Relaxed structures from a DFT study of HF adsorbed on Si/Ti-terminated Ti5Si3(0001)

They can include metastable forms and reference structures, such as a clean host or a free molecule. Learned potentials proposed many of the starting structures, and made any amorphous part.

A slab (FHSi36Ti54, net moment 1.8 μB), relaxed in rev-vdW-DF2 with the first 48 atoms held:
92
Lattice="12.894 0 0 -6.447 11.1665 0 0 0 22.5" pbc="T T F"
Si 6.447 0.807 6
Si 2.525 1.458 6
Si 10.369 1.458 6
Ti 0 1.858 6
Ti 4.838 2.793 6
Ti 8.056 2.793 6
Si 0 4.529 6
Si 3.922 5.18 6
Si 8.972 5.18 6
Ti 6.447 5.58 6
Ti -1.609 6.515 6
Ti 1.609 6.515 6
Si 6.447 8.251 6
Si -2.525 8.902 6
Si 2.525 8.902 6
Ti 0 9.303 6
Ti -4.838 10.237 6
Ti 4.838 10.237 6
Ti 4.298 0 7.276
Ti 8.596 0 7.276
Ti -2.149 3.722 7.276
Ti 2.149 3.722 7.276
Ti -4.298 7.444 7.276
Ti 4.298 7.444 7.276
Ti 1.609 0.929 8.552
Ti 11.285 0.929 8.552
Ti 6.447 1.864 8.552
Si 3.922 2.264 8.552
Si 8.972 2.264 8.552
Si 0 2.915 8.552
Ti 4.838 4.651 8.552
Ti 8.056 4.651 8.552
Ti 0 5.586 8.552
Si -2.525 5.987 8.552
Si 2.525 5.987 8.552
Si 6.447 6.637 8.552
Ti -1.609 8.373 8.552
Ti 1.609 8.373 8.552
Ti 6.447 9.308 8.552
Si -3.922 9.709 8.552
Si 3.922 9.709 8.552
Si 0 10.36 8.552
Ti 4.298 0 9.829
Ti 8.596 0 9.829
Ti -2.149 3.722 9.829
Ti 2.149 3.722 9.829
Ti -4.298 7.444 9.829
Ti 4.298 7.444 9.829
Si 6.447 0.776 11.146
Si 2.56 1.478 11.098
Si 10.334 1.479 11.099
Ti 0 1.825 11.082
Ti 4.868 2.815 11.07
Ti 8.025 2.815 11.069
Si 0 4.496 11.087
Si 3.891 5.199 11.09
Si 9.002 5.198 11.09
Ti 6.447 5.555 11.068
Ti -1.582 6.529 11.081
Ti 1.581 6.53 11.08
Si 6.447 8.219 11.092
Si -2.556 8.915 11.089
Si 2.555 8.915 11.088
Ti 0 9.266 11.081
Ti -4.864 10.255 11.083
Ti 4.864 10.255 11.084
Ti -2.138 3.73 12.534
Ti 2.138 3.727 12.534
Ti -4.295 7.442 12.537
Ti 4.295 7.444 12.537
Ti 2.158 11.15 12.534
Ti -2.158 11.152 12.534
Ti 1.622 0.932 13.472
Ti 11.273 0.932 13.472
Ti 4.849 4.639 13.452
Ti 8.045 4.638 13.453
Ti 0 5.571 13.466
Ti -1.651 8.365 13.471
Ti 1.65 8.364 13.47
Ti 6.448 9.286 13.471
Ti 6.448 1.815 13.62
Si 3.939 2.278 13.628
Si 8.956 2.277 13.626
Si 0 10.27 13.63
Si 0 2.872 13.679
Si -2.498 5.995 13.675
Si 2.499 5.994 13.672
Si 6.447 6.599 13.659
Si -3.963 9.722 13.681
Si 3.964 9.723 13.684
H 6.44 0.368 15.625
F 6.445 1.319 15.81

A slab (FHSi36Ti54, net moment 1.8 μB), relaxed in rev-vdW-DF2 with the first 48 atoms held:
92
Lattice="12.894 0 0 -6.447 11.1665 0 0 0 22.5" pbc="T T F"
Si 6.447 0.807 6
Si 2.525 1.458 6
Si 10.369 1.458 6
Ti 0 1.858 6
Ti 4.838 2.793 6
Ti 8.056 2.793 6
Si 0 4.529 6
Si 3.922 5.18 6
Si 8.972 5.18 6
Ti 6.447 5.58 6
Ti -1.609 6.515 6
Ti 1.609 6.515 6
Si 6.447 8.251 6
Si -2.525 8.902 6
Si 2.525 8.902 6
Ti 0 9.303 6
Ti -4.838 10.237 6
Ti 4.838 10.237 6
Ti 4.298 0 7.276
Ti 8.596 0 7.276
Ti -2.149 3.722 7.276
Ti 2.149 3.722 7.276
Ti -4.298 7.444 7.276
Ti 4.298 7.444 7.276
Ti 1.609 0.929 8.552
Ti 11.285 0.929 8.552
Ti 6.447 1.864 8.552
Si 3.922 2.264 8.552
Si 8.972 2.264 8.552
Si 0 2.915 8.552
Ti 4.838 4.651 8.552
Ti 8.056 4.651 8.552
Ti 0 5.586 8.552
Si -2.525 5.987 8.552
Si 2.525 5.987 8.552
Si 6.447 6.637 8.552
Ti -1.609 8.373 8.552
Ti 1.609 8.373 8.552
Ti 6.447 9.308 8.552
Si -3.922 9.709 8.552
Si 3.922 9.709 8.552
Si 0 10.36 8.552
Ti 4.298 0 9.829
Ti 8.596 0 9.829
Ti -2.149 3.722 9.829
Ti 2.149 3.722 9.829
Ti -4.298 7.444 9.829
Ti 4.298 7.444 9.829
Si 6.447 0.774 11.087
Si 2.554 1.476 11.093
Si 10.333 1.481 11.102
Ti -0.001 1.827 11.084
Ti 4.86 2.808 11.071
Ti 8.024 2.812 11.07
Si 0.003 4.498 11.087
Si 3.891 5.198 11.087
Si 9.005 5.198 11.138
Ti 6.447 5.549 11.091
Ti -1.574 6.537 11.073
Ti 1.583 6.534 11.078
Si 6.447 8.223 11.091
Si -2.553 8.922 11.09
Si 2.553 8.919 11.086
Ti 0.001 9.272 11.081
Ti -4.864 10.257 11.08
Ti 4.862 10.258 11.08
Ti 4.304 0.002 12.537
Ti -2.126 3.731 12.538
Ti 2.146 3.726 12.537
Ti -4.291 7.46 12.535
Ti 4.29 7.454 12.531
Ti 2.144 11.154 12.534
Ti 1.631 0.943 13.474
Ti 11.281 0.937 13.474
Ti 6.454 1.87 13.452
Ti 4.835 4.658 13.453
Ti 0.012 5.567 13.467
Ti -1.627 8.398 13.47
Ti 1.627 8.385 13.466
Ti 6.45 9.312 13.462
Si 8.96 2.271 13.625
Ti 8.122 4.672 13.612
Si -2.47 6.023 13.648
Si 3.959 2.289 13.662
Si 0.009 2.875 13.684
Si 2.498 6.009 13.668
Si 6.437 6.619 13.65
Si -3.954 9.739 13.678
Si 3.959 9.733 13.677
Si 0.002 10.326 13.678
H 7.089 5.433 15.483
F 7.853 4.868 15.798

A slab (FHSi36Ti54, net moment 1.7 μB), relaxed in rev-vdW-DF2 with the first 48 atoms held:
92
Lattice="12.894 0 0 -6.447 11.1665 0 0 0 22.5" pbc="T T F"
Si 6.447 0.807 6
Si 2.525 1.458 6
Si 10.369 1.458 6
Ti 0 1.858 6
Ti 4.838 2.793 6
Ti 8.056 2.793 6
Si 0 4.529 6
Si 3.922 5.18 6
Si 8.972 5.18 6
Ti 6.447 5.58 6
Ti -1.609 6.515 6
Ti 1.609 6.515 6
Si 6.447 8.251 6
Si -2.525 8.902 6
Si 2.525 8.902 6
Ti 0 9.303 6
Ti -4.838 10.237 6
Ti 4.838 10.237 6
Ti 4.298 0 7.276
Ti 8.596 0 7.276
Ti -2.149 3.722 7.276
Ti 2.149 3.722 7.276
Ti -4.298 7.444 7.276
Ti 4.298 7.444 7.276
Ti 1.609 0.929 8.552
Ti 11.285 0.929 8.552
Ti 6.447 1.864 8.552
Si 3.922 2.264 8.552
Si 8.972 2.264 8.552
Si 0 2.915 8.552
Ti 4.838 4.651 8.552
Ti 8.056 4.651 8.552
Ti 0 5.586 8.552
Si -2.525 5.987 8.552
Si 2.525 5.987 8.552
Si 6.447 6.637 8.552
Ti -1.609 8.373 8.552
Ti 1.609 8.373 8.552
Ti 6.447 9.308 8.552
Si -3.922 9.709 8.552
Si 3.922 9.709 8.552
Si 0 10.36 8.552
Ti 4.298 0 9.829
Ti 8.596 0 9.829
Ti -2.149 3.722 9.829
Ti 2.149 3.722 9.829
Ti -4.298 7.444 9.829
Ti 4.298 7.444 9.829
Si 6.446 0.768 11.139
Si 2.562 1.477 11.101
Si 10.344 1.473 11.091
Ti 0.005 1.827 11.08
Ti 4.87 2.812 11.072
Ti 8.028 2.809 11.09
Si 0.001 4.496 11.086
Si 3.893 5.197 11.087
Si 9.002 5.197 11.087
Ti 6.448 5.554 11.071
Ti -1.581 6.529 11.079
Ti 1.582 6.53 11.079
Si 6.448 8.217 11.093
Si -2.555 8.915 11.088
Si 2.555 8.916 11.089
Ti 0.001 9.261 11.074
Ti -4.865 10.255 11.082
Ti 4.867 10.25 11.082
Ti -2.137 3.726 12.532
Ti 2.141 3.73 12.535
Ti -4.294 7.443 12.537
Ti 4.297 7.441 12.538
Ti -2.153 11.145 12.538
Ti 2.159 11.151 12.535
Ti 1.618 0.928 13.473
Ti 11.286 0.925 13.463
Ti 4.839 4.643 13.452
Ti 8.063 4.65 13.453
Ti 0.002 5.566 13.466
Ti -1.633 8.373 13.468
Ti 1.639 8.376 13.47
Ti 6.449 9.282 13.474
Ti 6.433 1.796 13.614
Si 3.935 2.273 13.628
Si 8.961 2.282 13.648
Si 0.004 10.294 13.648
Si 0.001 2.872 13.677
Si -2.492 5.999 13.671
Si 2.496 6.001 13.675
Si 6.449 6.593 13.663
Si -3.961 9.721 13.681
Si 3.964 9.722 13.681
H 7.605 2.326 15.476
F 6.737 1.941 15.797

A slab (FHSi36Ti54, net moment 1.8 μB), relaxed in rev-vdW-DF2 with the first 48 atoms held:
92
Lattice="12.894 0 0 -6.447 11.1665 0 0 0 22.5" pbc="T T F"
Si 6.447 0.807 6
Si 2.525 1.458 6
Si 10.369 1.458 6
Ti 0 1.858 6
Ti 4.838 2.793 6
Ti 8.056 2.793 6
Si 0 4.529 6
Si 3.922 5.18 6
Si 8.972 5.18 6
Ti 6.447 5.58 6
Ti -1.609 6.515 6
Ti 1.609 6.515 6
Si 6.447 8.251 6
Si -2.525 8.902 6
Si 2.525 8.902 6
Ti 0 9.303 6
Ti -4.838 10.237 6
Ti 4.838 10.237 6
Ti 4.298 0 7.276
Ti 8.596 0 7.276
Ti -2.149 3.722 7.276
Ti 2.149 3.722 7.276
Ti -4.298 7.444 7.276
Ti 4.298 7.444 7.276
Ti 1.609 0.929 8.552
Ti 11.285 0.929 8.552
Ti 6.447 1.864 8.552
Si 3.922 2.264 8.552
Si 8.972 2.264 8.552
Si 0 2.915 8.552
Ti 4.838 4.651 8.552
Ti 8.056 4.651 8.552
Ti 0 5.586 8.552
Si -2.525 5.987 8.552
Si 2.525 5.987 8.552
Si 6.447 6.637 8.552
Ti -1.609 8.373 8.552
Ti 1.609 8.373 8.552
Ti 6.447 9.308 8.552
Si -3.922 9.709 8.552
Si 3.922 9.709 8.552
Si 0 10.36 8.552
Ti 4.298 0 9.829
Ti 8.596 0 9.829
Ti -2.149 3.722 9.829
Ti 2.149 3.722 9.829
Ti -4.298 7.444 9.829
Ti 4.298 7.444 9.829
Si 6.448 0.768 11.139
Si 2.549 1.472 11.091
Si 10.331 1.477 11.102
Ti -0.006 1.826 11.08
Ti 4.865 2.808 11.09
Ti 8.023 2.812 11.071
Si -0.001 4.496 11.086
Si 3.891 5.198 11.088
Si 9 5.196 11.087
Ti 6.445 5.554 11.07
Ti -1.583 6.529 11.081
Ti 1.58 6.529 11.078
Si 6.446 8.216 11.093
Si -2.556 8.916 11.089
Si 2.554 8.915 11.087
Ti -0.001 9.26 11.073
Ti -4.867 10.25 11.081
Ti 4.864 10.254 11.084
Ti -2.141 3.732 12.534
Ti 2.137 3.723 12.531
Ti 4.293 7.445 12.537
Ti 8.598 7.438 12.537
Ti 2.153 11.142 12.538
Ti -2.159 11.152 12.534
Ti 1.608 0.924 13.462
Ti 11.276 0.928 13.474
Ti 4.833 4.649 13.453
Ti 8.054 4.641 13.452
Ti -0.001 5.566 13.466
Ti -1.64 8.376 13.47
Ti 1.633 8.372 13.467
Ti 6.446 9.281 13.474
Ti 6.462 1.795 13.613
Si 8.96 2.271 13.625
Si -0.004 10.293 13.646
Si 3.934 2.282 13.65
Si -0.002 2.871 13.677
Si -2.495 6.001 13.678
Si 2.493 5.998 13.668
Si 6.445 6.593 13.661
Si -3.964 9.721 13.678
Si 3.962 9.721 13.684
H 5.287 2.304 15.478
F 6.155 1.918 15.798
